Relaxed structures from a DFT study of an O vacancy near the interface of amorphous Al2O3 on β-Ga2O3(-201)

They can include metastable forms and reference structures, such as a clean host or a free molecule. Learned potentials proposed many of the starting structures, and made any amorphous part.

A reaction's end (Al48Ga60HO161, charge +1), relaxed in r2SCAN:
270
Lattice="10.5862 0 0 0.3246 10.5813 0 0 0 25.3893" pbc="T T T"
Al 0.46 9.924 0.026
Ga 3.656 6.654 0.218
Ga 5.974 8.63 0.152
Ga 9.885 2.222 0.333
Ga 7.822 0.142 0.41
Ga 1.669 4.234 0.436
O 3.356 4.854 0.824
O 5.434 6.915 0.781
O 7.593 9.079 1.038
O 0.956 2.674 1.089
O 0.379 5.511 1.078
O 8.378 6.121 1.149
O 4.761 9.922 1.1
O 9.588 0.462 1.177
O 3.909 1.902 1.191
O 8.651 3.364 1.241
O 6.143 4.027 1.174
O 6.65 1.447 1.259
O 2.595 7.691 1.287
O 10.482 8.492 1.313
O 1.854 10.431 1.313
Ga 6.428 5.875 2.039
Ga 4.322 3.78 2.092
Ga 2.048 1.594 2.235
Ga 8.682 8.027 2.194
Ga 3.184 9.259 2.204
Ga 1.027 7.179 2.252
Ga 5.067 0.808 2.46
Ga 7.236 2.886 2.527
Ga 9.352 4.965 2.46
Ga 10.829 10.104 2.633
O 2.743 3.202 3.133
O 4.92 5.308 3.147
O 7.106 7.354 3.144
O 3.315 0.391 3.288
O 5.481 2.523 3.35
O 7.663 4.62 3.348
O 9.877 6.717 3.257
O 2.06 6.018 3.419
O 4.284 8.177 3.412
O 1.487 8.833 3.41
O 0.618 1.07 3.487
O 10.492 3.902 3.5
O 9.248 9.443 3.455
O 6.457 10.243 3.498
O 8.332 1.752 3.574
Ga 3.764 6.492 3.978
Ga 5.98 8.525 4.03
Ga 1.629 4.347 4.055
Ga 7.79 0.095 4.168
Ga 10.004 2.255 4.165
Ga 9.745 6.887 5.14
Ga 3.185 0.525 5.164
Ga 5.367 2.65 5.225
Ga 7.554 4.771 5.216
Ga 1.373 8.96 5.263
O 4.895 0.948 5.703
O 7.079 3.073 5.729
O 9.269 5.197 5.7
O 0.849 7.275 5.725
O 3.069 9.428 5.735
O 4.208 3.851 5.935
O 1.476 4.481 5.915
O 6.4 5.967 5.935
O 3.655 6.608 5.87
O 8.597 8.062 5.943
O 5.857 8.709 5.9
O 7.681 0.263 5.998
O 2.05 1.722 5.954
O 9.864 2.393 5.998
O 10.781 10.174 5.976
Ga 0.497 1.137 6.997
Ga 8.099 2.03 7.024
Ga 2.667 3.257 6.978
Ga 10.282 4.146 6.99
Ga 4.845 5.386 6.952
Ga 1.891 6.236 6.958
Ga 7.047 7.49 6.968
Ga 4.091 8.356 6.951
Ga 9.227 9.591 6.998
Ga 6.25 10.484 6.984
O 2.517 7.785 7.949
O 9.312 0.781 8.007
O 6.535 1.453 7.997
O 0.913 2.904 7.993
O 8.721 3.58 8.004
O 3.094 5.024 7.982
O 0.34 5.665 7.992
O 5.274 7.125 7.975
O 7.455 9.232 7.992
O 4.708 9.895 7.976
O 1.543 0.061 8.208
O 3.721 2.188 8.194
O 5.891 4.318 8.198
O 8.086 6.42 8.204
O 10.271 8.52 8.212
Ga 3.235 0.509 8.77
Ga 5.395 2.65 8.798
Ga 7.57 4.764 8.812
Ga 9.774 6.849 8.801
Ga 1.378 8.962 8.782
Ga 5.171 7.255 9.85
Ga 9.196 0.912 9.87
Ga 0.788 3.047 9.86
Ga 2.977 5.154 9.86
Ga 7.348 9.364 9.862
O 0.311 1.356 10.402
O 2.494 3.467 10.397
O 4.674 5.583 10.425
O 6.865 7.681 10.417
O 9.043 9.806 10.411
O 3.121 0.642 10.625
O 8.035 2.119 10.625
O 10.211 4.245 10.622
O 4.002 8.445 10.607
O 1.255 9.095 10.635
O 6.184 10.578 10.604
O 5.293 2.776 10.655
O 7.468 4.896 10.673
O 1.822 6.346 10.651
O 9.665 6.992 10.662
Ga 1.353 0.283 11.633
Ga 6.481 1.531 11.646
Ga 4.641 9.986 11.623
Ga 3.531 2.414 11.666
Ga 8.666 3.661 11.659
Ga 5.696 4.534 11.712
Ga 0.258 5.768 11.685
Ga 7.889 6.634 11.717
Ga 2.455 7.875 11.66
Ga 10.084 8.739 11.671
O 1.986 1.812 12.64
O 10.705 10.291 12.632
O 4.735 1.175 12.713
O 6.929 3.3 12.735
O 4.127 3.96 12.667
O 6.32 6.071 12.706
O 8.525 8.178 12.666
O 2.879 9.614 12.666
O 7.52 0.452 12.836
O 9.714 2.586 12.833
O 1.3 4.682 12.848
O 9.117 5.414 12.775
O 0.687 7.537 12.78
O 5.68 8.915 12.829
O 3.462 6.847 12.943
Ga 9.217 0.907 13.352
Ga 0.822 3.006 13.395
Ga 7.363 9.357 13.414
Ga 2.966 5.154 13.46
Ga 5.157 7.277 13.469
Al 2.8 9.737 14.436
Al 4.673 1.215 14.517
Al 6.886 3.384 14.533
Al 9.142 5.491 14.602
Al 0.57 7.642 14.597
O 4.458 10.157 14.948
O 6.302 1.762 15.006
O 8.543 3.868 15.091
O 0.194 5.974 15.116
O 1.304 0.247 15.152
O 9.088 0.991 15.191
O 0.743 2.918 15.223
O 5.667 4.533 15.211
O 2.175 8.237 15.156
O 2.882 5.048 15.269
O 8.017 6.678 15.318
O 5.334 7.379 15.316
O 7.264 9.497 15.256
O 3.532 2.312 15.36
O 9.994 8.756 15.393
Al 6.434 6.074 15.921
Al 1.865 1.718 16.012
Al 7.315 0.668 16.11
Al 4.069 3.9 16.099
Al 9.649 2.727 16.217
Al 5.565 9.06 16.17
Al 10.504 10.353 16.174
Al 1.364 5.16 16.445
Al 8.467 8.297 16.422
Al 2.354 8.314 16.959
O 5.661 0.134 17.084
O 0.117 1.374 17.128
O 7.979 2.229 17.108
O 10.485 4.175 17.186
O 8.736 10.192 17.229
O 1.516 6.787 17.345
O 6.753 8.08 17.336
O 3.958 9.06 17.275
O 2.656 4.179 17.442
O 6.93 5.246 17.396
O 1.046 9.451 17.457
O 2.617 1.045 17.56
O 5.1 3.512 17.672
O 9.316 7.191 17.704
Al 4.109 0.158 17.935
Al 6.977 3.409 18.099
Al 1.088 0.423 18.282
Al 8.209 5.947 18.358
Al 3.823 4.123 18.726
Al 0.332 7.426 18.677
Al 7.798 0.569 18.796
Al 10.226 4.108 18.916
O 8.472 4.263 18.992
Al 6.635 8.284 19.105
O 6.625 1.937 19.21
O 10.726 5.745 19.555
O 2.109 7.909 19.631
O 4.381 0.466 19.705
O 4.192 5.566 19.676
O 7.478 6.811 19.72
O 4.932 8.347 19.729
O 7.545 9.652 19.696
O 9.146 0.697 19.883
O 0.476 2.881 19.869
O 10.3 8.585 19.919
O 1.173 0.173 19.956
O 3.523 2.964 20.038
Al 3.613 7.18 20.112
Al 5.223 2.088 20.318
Al 1.954 3.066 20.824
Al 1.227 9.103 20.841
Al 9.053 9.615 20.843
Al 4.399 9.714 20.795
Al 10.533 1.277 20.889
O 5.864 3.766 20.998
Al 5.044 5.33 21.349
Al 0.353 5.817 21.297
Al 8 6.503 21.384
O 1.699 4.657 21.685
O 9.257 5.244 21.836
O 4.094 6.868 21.811
O 2.904 9.423 21.768
O 8.642 8.042 21.919
O 10.599 10.244 21.917
O 1.591 1.818 21.958
O 0.911 7.321 22.002
O 5.416 1.564 22.079
O 6.425 6.261 22.099
O 5.521 9.36 22.108
O 9.507 2.213 22.237
O 8.139 10.554 22.314
Al 6.164 0.098 22.756
Al 5.719 3.226 22.751
O 4.353 4.419 22.843
Al 5.487 7.668 22.827
Al 8.946 3.749 22.891
Al 9.265 0.639 23.202
Al 2.679 4.749 23.187
Al 3.096 9.391 23.545
O 7.244 3.719 23.567
Al 1.747 1.711 23.677
Al 0.976 7.363 23.731
Al 8.63 8.302 23.661
O 6.912 8.017 23.997
O 3.068 0.516 24.107
O 2.101 3.387 24.165
O 2.193 6.124 24.222
O 9.86 7.046 24.237
O 4.272 8.163 24.199
O 1.527 8.941 24.266
O 0.251 1.017 24.361
O 9.81 4.157 24.396
O 9.416 9.723 24.403
O 5.876 0.025 24.508
H 5.409 2.494 24.487
O 8.274 1.635 24.648
Al 4.428 0.783 25.256
Al 7.008 2.933 25.266
Al 9.585 5.662 25.286

A reaction's end (Al48Ga60HO161, charge +1), relaxed in r2SCAN:
270
Lattice="10.5862 0 0 0.3246 10.5813 0 0 0 25.3893" pbc="T T T"
Al 0.489 9.961 0.045
Ga 3.686 6.697 0.226
Ga 5.971 8.708 0.178
Ga 7.891 0.147 0.446
Ga 9.898 2.271 0.356
Ga 1.696 4.253 0.457
O 3.437 4.83 0.72
O 5.469 6.927 0.752
O 7.639 9.084 1.021
O 1.014 2.669 1.062
O 6.204 4.006 1.131
O 0.416 5.526 1.076
O 9.629 0.485 1.188
O 6.687 1.43 1.249
O 3.945 1.925 1.156
O 8.399 6.139 1.168
O 4.797 9.844 1.2
O 2.608 7.689 1.295
O 10.503 8.502 1.316
O 1.872 10.43 1.317
O 8.814 3.39 1.403
Ga 6.466 5.89 2.021
Ga 4.367 3.751 2.089
Ga 2.081 1.585 2.222
Ga 8.702 8.028 2.199
Ga 3.232 9.258 2.195
Ga 1.044 7.188 2.267
Ga 5.079 0.748 2.355
Ga 7.278 2.895 2.495
Ga 9.382 4.947 2.489
Ga 10.859 10.105 2.648
O 2.768 3.217 3.105
O 4.938 5.308 3.102
O 7.119 7.37 3.14
O 3.327 0.41 3.279
O 5.508 2.512 3.31
O 9.902 6.715 3.265
O 7.661 4.639 3.353
O 2.091 6.01 3.413
O 1.504 8.828 3.418
O 0.64 1.079 3.485
O 4.288 8.167 3.45
O 9.266 9.45 3.455
O 6.467 10.256 3.505
O 8.34 1.757 3.591
O 10.534 3.916 3.552
Ga 3.793 6.477 3.978
Ga 5.989 8.54 4.022
Ga 1.67 4.343 4.068
Ga 7.798 0.099 4.167
Ga 10.018 2.258 4.158
Ga 3.203 0.524 5.147
Ga 9.762 6.878 5.146
Ga 5.384 2.638 5.18
Ga 7.562 4.764 5.215
Ga 1.394 8.951 5.267
O 4.904 0.952 5.712
O 7.082 3.071 5.736
O 9.274 5.195 5.715
O 0.865 7.267 5.733
O 3.083 9.434 5.746
O 4.228 3.837 5.922
O 1.501 4.478 5.927
O 6.41 5.962 5.937
O 3.67 6.594 5.873
O 8.612 8.054 5.947
O 5.871 8.709 5.903
O 7.694 0.257 6.002
O 2.066 1.715 5.953
O 9.876 2.385 5.999
O 10.797 10.164 5.98
Ga 4.858 5.374 6.945
Ga 4.107 8.351 6.945
Ga 0.511 1.131 6.989
Ga 8.109 2.022 7.017
Ga 2.687 3.246 6.971
Ga 10.294 4.136 6.988
Ga 1.907 6.226 6.959
Ga 7.057 7.486 6.962
Ga 9.238 9.585 6.994
Ga 6.26 10.48 6.978
O 9.323 0.772 8.006
O 6.551 1.44 8.007
O 0.923 2.895 7.992
O 8.733 3.569 8.01
O 3.111 5.013 7.984
O 0.354 5.654 7.999
O 5.284 7.119 7.974
O 2.532 7.778 7.952
O 7.466 9.224 7.992
O 4.723 9.887 7.984
O 1.548 0.059 8.215
O 3.728 2.186 8.202
O 5.898 4.314 8.204
O 8.091 6.416 8.21
O 10.277 8.515 8.218
Ga 3.245 0.502 8.762
Ga 5.407 2.641 8.789
Ga 7.579 4.757 8.806
Ga 9.783 6.841 8.795
Ga 1.388 8.956 8.774
Ga 5.172 7.248 9.841
Ga 9.197 0.903 9.862
Ga 0.789 3.038 9.853
Ga 2.98 5.144 9.854
Ga 7.349 9.355 9.854
O 0.307 1.353 10.412
O 2.49 3.462 10.405
O 4.671 5.581 10.431
O 6.861 7.677 10.426
O 9.039 9.801 10.419
O 3.121 0.636 10.623
O 8.039 2.105 10.631
O 10.211 4.233 10.625
O 4.003 8.436 10.608
O 1.253 9.087 10.633
O 6.187 10.565 10.608
O 5.294 2.767 10.652
O 7.469 4.887 10.673
O 1.823 6.333 10.653
O 9.662 6.981 10.662
Ga 1.351 0.275 11.627
Ga 6.481 1.52 11.638
Ga 2.453 7.867 11.649
Ga 4.639 9.978 11.615
Ga 3.53 2.404 11.659
Ga 8.666 3.65 11.653
Ga 5.695 4.523 11.702
Ga 0.255 5.758 11.678
Ga 7.887 6.622 11.712
Ga 10.081 8.73 11.665
O 1.985 1.801 12.646
O 10.703 10.28 12.637
O 4.732 1.165 12.712
O 6.926 3.287 12.731
O 4.126 3.949 12.666
O 6.319 6.059 12.71
O 8.525 8.165 12.671
O 2.874 9.607 12.663
O 7.512 0.447 12.847
O 9.705 2.583 12.847
O 9.108 5.399 12.781
O 0.68 7.526 12.776
O 5.67 8.912 12.836
O 1.289 4.676 12.851
O 3.454 6.845 12.941
Ga 9.214 0.899 13.349
Ga 0.82 2.996 13.39
Ga 2.96 5.149 13.44
Ga 7.359 9.346 13.404
Ga 5.152 7.268 13.457
Al 2.785 9.729 14.428
Al 4.663 1.202 14.509
Al 6.872 3.367 14.519
Al 9.126 5.473 14.604
Al 0.552 7.633 14.584
O 6.289 1.753 15.018
O 4.441 10.149 14.957
O 8.518 3.85 15.115
O 10.762 5.966 15.117
O 2.158 8.228 15.147
O 1.286 0.233 15.155
O 9.071 0.992 15.195
O 0.731 2.911 15.225
O 5.655 4.521 15.192
O 3.515 2.299 15.345
O 2.868 5.047 15.252
O 8.004 6.662 15.325
O 5.322 7.369 15.311
O 7.248 9.485 15.253
O 9.98 8.747 15.388
Al 6.415 6.057 15.9
Al 1.852 1.707 16.003
Al 7.3 0.642 16.102
Al 4.05 3.893 16.06
Al 9.642 2.708 16.218
Al 5.552 9.045 16.164
Al 10.483 10.342 16.174
Al 1.341 5.153 16.43
Al 8.452 8.299 16.419
Al 2.339 8.3 16.942
O 5.65 0.122 17.094
O 0.099 1.359 17.13
O 7.957 2.18 17.164
O 10.452 4.169 17.184
O 8.728 10.176 17.222
O 1.502 6.779 17.345
O 6.74 8.08 17.344
O 3.943 9.04 17.275
O 2.623 4.17 17.416
O 6.894 5.247 17.395
O 2.598 1.03 17.549
O 1.028 9.429 17.465
O 5.077 3.501 17.629
O 9.295 7.198 17.706
Al 4.084 0.139 17.918
Al 6.943 3.415 18.075
Al 1.071 0.408 18.28
Al 8.174 5.965 18.347
Al 3.805 4.125 18.674
Al 0.314 7.451 18.666
Al 7.777 0.629 18.78
Al 10.188 4.129 18.913
O 8.432 4.284 18.995
Al 6.624 8.315 19.105
O 6.572 2.008 19.257
O 4.275 5.604 19.546
O 10.705 5.764 19.549
O 2.085 7.899 19.645
O 4.341 0.445 19.687
O 7.454 6.821 19.731
O 4.917 8.329 19.745
O 7.525 9.693 19.691
O 9.125 0.729 19.876
O 0.439 2.905 19.863
O 10.283 8.602 19.922
O 1.16 0.181 19.956
O 3.478 2.966 19.974
Al 3.587 7.167 20.088
Al 5.132 2.057 20.317
Al 1.927 3.081 20.786
Al 4.393 9.706 20.805
Al 9.042 9.659 20.844
Al 10.516 1.298 20.889
Al 1.212 9.114 20.86
Al 5.21 5.451 21.141
O 5.602 3.766 21.165
Al 0.361 5.85 21.284
Al 8.058 6.556 21.389
O 1.755 4.7 21.625
O 9.276 5.268 21.839
O 4.091 6.72 21.787
O 2.913 9.411 21.785
O 1.581 1.853 21.937
O 8.655 8.091 21.94
O 10.592 10.271 21.911
O 5.369 1.483 22.03
O 0.906 7.349 22.008
O 6.47 6.288 22.079
O 5.535 9.306 22.086
O 9.507 2.236 22.238
O 7.815 0.01 22.317
Al 6.161 0.05 22.752
Al 5.653 3.104 22.857
Al 8.926 3.76 22.908
Al 5.497 7.653 22.868
Al 9.268 0.667 23.22
Al 2.602 4.838 23.181
O 4.367 4.433 23.378
O 7.213 3.696 23.515
Al 3.122 9.459 23.581
Al 1.721 1.754 23.664
Al 0.963 7.423 23.744
Al 8.627 8.32 23.698
O 6.909 8.023 24.009
O 3.084 0.61 24.071
O 2.006 3.456 24.118
O 2.163 6.184 24.221
O 9.858 7.067 24.248
O 4.249 8.151 24.17
O 1.539 8.996 24.265
O 0.247 1.043 24.355
O 9.768 4.174 24.414
H 4.403 4.331 24.359
O 9.43 9.749 24.407
O 6.149 10.566 24.495
O 8.292 1.668 24.678
Al 4.577 1.23 24.972
Al 6.849 2.826 25.17
Al 9.598 5.678 25.31

A reaction's end (Al48Ga60HO161, charge +1), relaxed in HSE06:
270
Lattice="10.5862 0 0 0.3246 10.5813 0 0 0 25.3893" pbc="T T T"
Al 0.459 9.928 0.022
Ga 5.97 8.637 0.139
Ga 3.646 6.658 0.217
Ga 9.878 2.22 0.335
Ga 7.822 0.147 0.411
Ga 1.66 4.236 0.43
O 3.346 4.856 0.816
O 5.427 6.921 0.764
O 7.59 9.084 1.023
O 0.952 2.675 1.078
O 0.375 5.513 1.072
O 4.756 9.926 1.098
O 9.586 0.463 1.17
O 3.908 1.901 1.19
O 8.64 3.363 1.234
O 6.139 4.029 1.175
O 8.38 6.122 1.15
O 6.648 1.452 1.255
O 2.593 7.693 1.292
O 10.479 8.497 1.317
O 1.848 10.433 1.317
Ga 6.415 5.884 2.028
Ga 4.315 3.785 2.083
Ga 2.038 1.599 2.235
Ga 8.675 8.036 2.19
Ga 3.179 9.265 2.2
Ga 1.021 7.188 2.253
Ga 5.06 0.816 2.455
Ga 7.228 2.894 2.522
Ga 9.342 4.975 2.458
Ga 10.824 10.106 2.629
O 2.732 3.211 3.119
O 4.909 5.319 3.13
O 7.093 7.364 3.127
O 3.308 0.398 3.288
O 5.476 2.527 3.349
O 7.66 4.622 3.348
O 9.871 6.724 3.258
O 2.054 6.024 3.42
O 4.278 8.181 3.412
O 1.477 8.84 3.412
O 9.236 9.457 3.442
O 0.603 1.079 3.476
O 10.485 3.907 3.493
O 6.45 10.249 3.495
O 8.323 1.76 3.575
Ga 1.62 4.353 4.049
Ga 3.757 6.498 3.975
Ga 5.973 8.532 4.023
Ga 7.78 0.104 4.165
Ga 9.993 2.262 4.163
Ga 9.749 6.882 5.143
Ga 3.188 0.519 5.165
Ga 5.369 2.645 5.225
Ga 7.557 4.765 5.217
Ga 1.374 8.956 5.265
O 4.896 0.946 5.699
O 7.079 3.071 5.727
O 9.27 5.194 5.696
O 0.851 7.273 5.723
O 3.07 9.424 5.731
O 4.216 3.841 5.949
O 1.48 4.474 5.91
O 6.407 5.957 5.948
O 3.66 6.602 5.867
O 5.861 8.702 5.896
O 7.682 0.258 5.997
O 2.056 1.711 5.964
O 9.867 2.389 5.996
O 8.604 8.054 5.952
O 10.787 10.167 5.987
Ga 0.498 1.134 6.998
Ga 8.099 2.029 7.025
Ga 2.667 3.253 6.978
Ga 10.282 4.144 6.991
Ga 4.846 5.384 6.954
Ga 1.892 6.234 6.959
Ga 7.048 7.488 6.967
Ga 4.092 8.354 6.951
Ga 9.227 9.588 6.999
Ga 6.25 10.482 6.984
O 2.512 7.789 7.94
O 9.309 0.782 8.008
O 6.529 1.456 7.988
O 0.911 2.905 7.994
O 8.715 3.584 7.995
O 3.091 5.025 7.984
O 0.334 5.668 7.982
O 5.271 7.126 7.977
O 7.453 9.233 7.993
O 4.703 9.899 7.965
O 1.543 0.059 8.213
O 3.72 2.187 8.2
O 5.891 4.316 8.206
O 8.086 6.419 8.21
O 10.271 8.519 8.217
Ga 3.234 0.508 8.77
Ga 5.393 2.65 8.799
Ga 7.568 4.765 8.812
Ga 9.773 6.849 8.802
Ga 1.377 8.962 8.783
Ga 9.201 0.904 9.874
Ga 0.794 3.038 9.863
Ga 2.983 5.146 9.864
Ga 5.176 7.247 9.853
Ga 7.353 9.356 9.866
O 0.315 1.349 10.4
O 2.498 3.461 10.396
O 4.679 5.576 10.423
O 6.869 7.675 10.416
O 9.046 9.799 10.41
O 3.128 0.631 10.627
O 8.043 2.106 10.639
O 10.221 4.232 10.635
O 4.012 8.431 10.623
O 1.262 9.084 10.637
O 6.193 10.565 10.618
O 5.299 2.765 10.658
O 7.476 4.887 10.675
O 1.833 6.333 10.668
O 9.673 6.982 10.663
Ga 1.357 0.277 11.635
Ga 4.645 9.979 11.628
Ga 6.485 1.524 11.651
Ga 3.535 2.408 11.67
Ga 8.67 3.653 11.662
Ga 5.7 4.528 11.716
Ga 0.262 5.76 11.69
Ga 7.893 6.628 11.72
Ga 2.46 7.867 11.668
Ga 10.088 8.733 11.674
O 1.984 1.811 12.631
O 10.703 10.292 12.623
O 4.736 1.173 12.72
O 6.931 3.298 12.741
O 4.125 3.961 12.659
O 6.32 6.071 12.699
O 8.522 8.179 12.658
O 2.88 9.61 12.67
O 7.522 0.447 12.845
O 9.715 2.58 12.839
O 9.121 5.413 12.78
O 0.686 7.536 12.788
O 5.683 8.911 12.839
O 1.3 4.676 12.858
O 3.466 6.841 12.956
Ga 9.219 0.903 13.355
Ga 0.823 2.999 13.396
Ga 7.365 9.354 13.418
Ga 2.966 5.148 13.463
Ga 5.162 7.272 13.472
Al 2.804 9.731 14.44
Al 4.678 1.21 14.525
Al 6.892 3.379 14.538
Al 9.149 5.487 14.606
Al 0.57 7.641 14.604
O 6.306 1.759 15.011
O 4.459 10.154 14.951
O 8.548 3.866 15.093
O 0.198 5.974 15.121
O 1.307 0.237 15.154
O 9.091 0.984 15.193
O 0.744 2.897 15.221
O 5.674 4.527 15.218
O 2.174 8.236 15.161
O 2.883 5.034 15.27
O 8.026 6.671 15.324
O 5.35 7.374 15.317
O 7.27 9.493 15.259
O 3.537 2.305 15.371
O 9.995 8.754 15.401
Al 6.444 6.068 15.92
Al 1.866 1.705 16.011
Al 7.32 0.664 16.112
Al 4.07 3.896 16.111
Al 9.658 2.721 16.216
Al 5.573 9.056 16.172
Al 10.505 10.351 16.177
Al 8.469 8.297 16.427
Al 1.376 5.163 16.452
Al 2.352 8.318 16.962
O 5.66 0.127 17.082
O 0.119 1.367 17.127
O 7.984 2.229 17.105
O 10.504 4.167 17.185
O 8.735 10.196 17.233
O 1.517 6.792 17.349
O 6.76 8.08 17.341
O 3.96 9.055 17.272
O 2.675 4.198 17.449
O 6.931 5.249 17.398
O 1.046 9.451 17.459
O 2.616 1.035 17.559
O 5.106 3.52 17.681
O 9.316 7.194 17.709
Al 4.109 0.15 17.93
Al 6.983 3.411 18.093
Al 1.088 0.42 18.28
Al 8.206 5.954 18.357
Al 3.834 4.133 18.736
Al 0.334 7.426 18.68
Al 7.798 0.569 18.798
Al 10.229 4.114 18.912
O 8.477 4.27 18.978
Al 6.641 8.287 19.106
O 6.629 1.942 19.207
O 10.724 5.748 19.556
O 2.115 7.914 19.632
O 4.38 0.47 19.698
O 4.192 5.574 19.687
O 7.479 6.813 19.721
O 4.936 8.354 19.727
O 7.551 9.653 19.697
O 9.14 0.697 19.89
O 0.471 2.888 19.871
O 10.308 8.588 19.918
O 1.167 0.182 19.954
O 3.52 2.97 20.038
Al 3.617 7.189 20.118
Al 5.225 2.094 20.314
Al 1.949 3.07 20.822
Al 1.23 9.111 20.832
Al 9.06 9.618 20.842
Al 4.403 9.72 20.791
Al 10.528 1.28 20.891
O 5.858 3.77 20.999
Al 0.348 5.817 21.297
Al 5.042 5.335 21.355
Al 7.999 6.504 21.384
O 1.696 4.659 21.683
O 9.252 5.243 21.834
O 4.101 6.877 21.813
O 2.907 9.428 21.761
O 8.647 8.041 21.913
O 10.598 10.247 21.913
O 1.583 1.826 21.956
O 0.911 7.316 22.002
O 5.426 1.567 22.072
O 6.424 6.267 22.097
O 5.519 9.371 22.104
O 9.502 2.213 22.241
O 8.14 10.542 22.325
Al 5.715 3.228 22.748
Al 6.164 0.102 22.757
O 4.348 4.422 22.84
Al 5.488 7.68 22.82
Al 8.94 3.749 22.894
Al 9.266 0.64 23.202
Al 2.676 4.754 23.182
Al 3.097 9.397 23.537
O 7.24 3.713 23.565
Al 8.63 8.318 23.649
Al 1.739 1.718 23.673
Al 0.974 7.368 23.727
O 6.912 8.032 23.984
O 3.06 0.523 24.102
O 2.09 3.395 24.158
O 2.197 6.132 24.215
O 9.858 7.055 24.234
O 4.274 8.176 24.191
O 1.53 8.944 24.263
O 0.249 1.02 24.359
O 9.797 4.168 24.394
O 9.422 9.727 24.402
O 5.863 0.03 24.504
H 5.403 2.499 24.483
O 8.273 1.634 24.648
Al 4.418 0.782 25.255
Al 7.011 2.933 25.268
Al 9.584 5.671 25.282
